Relaxed structures from a DFT study of gaseous RuI(CO); name: carbonyliodoruthenium

They can include metastable forms and fragments. An ion may have rearranged or come apart. Learned potentials proposed many of the starting structures.

The neutral form of RuI(CO) (1 C, 1 I, 1 O and 1 Ru atoms, quartet), relaxed in ωB97X-D3(BJ):
4
pbc="F F F"
Ru 0.566 0.075 0.203
I 2.975 -0.338 1.088
C -1.235 0.13 -0.452
O -2.305 0.133 -0.84

The cation of RuI(CO) (1 C, 1 I, 1 O and 1 Ru atoms, charge +1, triplet), relaxed in ωB97X-D3(BJ):
4
pbc="F F F"
Ru -0.756 -0.319 1.072
I 1.66 -0.324 1.412
C -0.538 0.173 -0.706
O -0.367 0.47 -1.778

The anion of RuI(CO) (1 C, 1 I, 1 O and 1 Ru atoms, charge -1, triplet), relaxed in ωB97X-D3(BJ):
4
pbc="F F F"
Ru 0.488 -0.071 0.178
I 2.999 -0.441 1.084
C -1.196 0.176 -0.432
O -2.29 0.336 -0.83
